Relaxed structures from a DFT study of the aqueous cleavage of the Si-O bond of Si(OSiH3)F2-OSiH3 (a cluster model of SiO2) by NH3; 3 further explicit waters

They can include metastable forms and fragments. Learned potentials proposed many of the starting structures.

The reactants' complex (2 F, 15 H, 1 N, 5 O and 3 Si atoms, singlet), relaxed in B3LYP-D4 in a continuum of water:
26
pbc="F F F"
F -0.848 0.601 2.718
Si -0.563 1.308 1.314
F -1.172 2.778 1.499
O -1.349 0.577 0.147
Si -2.553 -0.026 -0.807
O 1.001 1.475 1.068
Si 2.565 0.951 1.239
N 0.742 1.191 -2.43
O 0.646 -1.606 1.033
O 0.937 -1.426 -1.654
O -1.878 -2.439 1.748
H -3.781 -0.194 0.003
H -2.115 -1.321 -1.364
H -2.796 0.942 -1.901
H 2.955 0.151 0.061
H 3.402 2.17 1.312
H 2.707 0.172 2.487
H 0.941 1.824 -1.653
H 0.846 -0.463 -1.948
H -0.973 -2.137 1.492
H -0.184 1.445 -2.782
H 1.331 -2.217 1.339
H 1.406 1.42 -3.173
H 0.205 -1.89 -2.087
H 0.755 -1.566 0.046
H -2.229 -1.719 2.293

The products' complex (2 F, 15 H, 1 N, 5 O and 3 Si atoms, singlet), relaxed in B3LYP-D4 in a continuum of water:
26
pbc="F F F"
F 1.223 1.539 1.576
Si 1.762 0.516 0.343
F 3.316 0.791 0.786
O 1.11 1.429 -0.868
Si 0.273 2.851 -0.962
O -1.261 -1.533 -0.533
Si -1.667 -0.735 -1.93
N 2.524 -0.647 -1.032
O 0.939 -0.805 0.9
O -0.564 -0.7 3.12
O -2.801 -1.551 1.781
H -0.958 2.806 -0.14
H -0.092 3.042 -2.385
H 1.124 3.98 -0.515
H -0.544 -0.775 -2.9
H -2.846 -1.442 -2.478
H -2.018 0.681 -1.66
H 1.815 -1.08 -1.632
H -0.419 -1.3 -0.063
H 3.154 -0.133 -1.656
H 0.44 -0.707 1.759
H -3.488 -0.869 1.716
H 3.071 -1.414 -0.628
H -0.312 -1.378 3.766
H -1.42 -1.013 2.734
H -2.361 -1.554 0.9

An intermediate (2 F, 15 H, 1 N, 5 O and 3 Si atoms, singlet), relaxed in B3LYP-D4 in a continuum of water:
26
pbc="F F F"
F 0.122 0.867 -1.192
Si 0.398 0.896 0.48
F 0.719 0.869 2.199
O -0.879 -0.172 0.714
Si -1.544 -0.801 2.094
O 0.077 2.526 0.546
Si 0.055 3.641 1.757
N -1.786 -1.221 -1.761
O 1.952 0.327 0.196
O 2.623 -1.063 -2.043
O 0.457 -2.536 -2.783
H -0.585 -1.665 2.822
H -2.687 -1.632 1.642
H -2.047 0.265 2.991
H -0.323 4.936 1.14
H 1.389 3.789 2.391
H -0.946 3.301 2.797
H -1.507 -0.792 -0.854
H -2.564 -1.874 -1.62
H 2.411 -0.561 -1.215
H -0.959 -1.732 -2.162
H 2.47 0.166 0.998
H -2.08 -0.483 -2.408
H 1.267 -2.039 -2.496
H 3.407 -1.589 -1.828
H 0.557 -3.423 -2.405

An intermediate (2 F, 15 H, 1 N, 5 O and 3 Si atoms, singlet), relaxed in B3LYP-D4 in a continuum of water:
26
pbc="F F F"
F 0.213 1.357 1.21
Si -0.743 0.583 0.129
F 0.176 1.309 -1.139
O -0.381 -0.938 -0.385
Si 0.27 -1.675 -1.709
O -2.137 1.316 -0.343
Si -2.64 2.253 -1.607
N -1.634 -0.187 1.642
O 0.615 -1.478 2.948
O 2.87 1.171 -0.429
O 2.78 -1.006 1.292
H 1.708 -1.349 -1.85
H 0.115 -3.134 -1.512
H -0.452 -1.262 -2.937
H -4.095 2.466 -1.432
H -2.393 1.566 -2.897
H -1.945 3.563 -1.599
H -0.95 -0.732 2.202
H -2.387 -0.823 1.365
H -2.05 0.516 2.261
H 1.373 -1.316 2.336
H 0.564 -2.442 3.032
H 3.406 0.959 -1.208
H 1.966 1.307 -0.777
H 2.793 -0.241 0.668
H 2.956 -1.781 0.738

An intermediate (2 F, 15 H, 1 N, 5 O and 3 Si atoms, singlet), relaxed in B3LYP-D4 in a continuum of water:
26
pbc="F F F"
F -0.269 -0.914 2.022
Si 0.596 -0.331 0.681
F 1.465 -0.125 -0.746
O 1.211 1.051 1.468
Si 1.004 2.651 1.229
O -0.806 0.432 0.012
Si -2.34 0.547 0.586
N 2.112 -1.337 1.364
O -0.445 -1.883 -2.693
O -0.789 0.82 -2.691
O 0.065 -2.027 -0.142
H 1.997 3.372 2.066
H 1.219 3.038 -0.191
H -0.353 3.108 1.628
H -2.997 -0.784 0.652
H -3.099 1.399 -0.363
H -2.398 1.17 1.931
H 2.086 -2.328 1.111
H 2.159 -1.288 2.385
H 2.995 -0.961 1.007
H -0.003 1.291 -3.005
H -0.603 -0.913 -2.83
H -1.274 -2.32 -2.943
H -0.699 0.79 -1.707
H -0.676 -2.468 0.304
H -0.156 -1.991 -1.133

An intermediate (2 F, 15 H, 1 N, 5 O and 3 Si atoms, singlet), relaxed in B3LYP-D4 in a continuum of water:
26
pbc="F F F"
F 2.08 -0.294 -0.547
Si 0.473 0.065 -0.898
F 0.73 0.081 -2.57
O -1.163 0.59 -1.005
Si -2.259 0.877 -2.178
O 0.206 0.303 0.983
Si -1.287 0.728 1.66
N 1.061 1.942 -0.871
O 1.284 -3.137 1.063
O 1.872 -0.927 2.467
O 0.091 -1.619 -0.798
H -1.836 1.998 -3.059
H -3.54 1.246 -1.525
H -2.485 -0.324 -3.025
H -1.013 0.69 3.118
H -2.342 -0.255 1.348
H -1.656 2.101 1.272
H 1.678 2.142 -1.663
H 0.283 2.605 -0.926
H 1.586 2.172 -0.022
H 2.034 -3.59 0.65
H -0.858 -1.799 -0.846
H 1.743 -1.827 2.056
H 1.564 -1.008 3.383
H 0.898 -0.144 1.607
H 0.854 -2.614 0.329

A reactant or product on its own (2 F, 5 H, 1 N, 1 O and 2 Si atoms, singlet), relaxed in B3LYP-D4 in a continuum of water:
11
pbc="F F F"
N -1.298 0.093 1.462
Si -1.086 0.573 -0.125
F -2.303 0.212 -1.115
F -1.073 2.177 -0.189
O 0.234 -0.034 -0.792
Si 1.803 -0.559 -0.771
H -1.01 -0.831 1.778
H -2.012 0.501 2.063
H 2.663 0.507 -1.329
H 1.884 -1.777 -1.607
H 2.198 -0.862 0.624
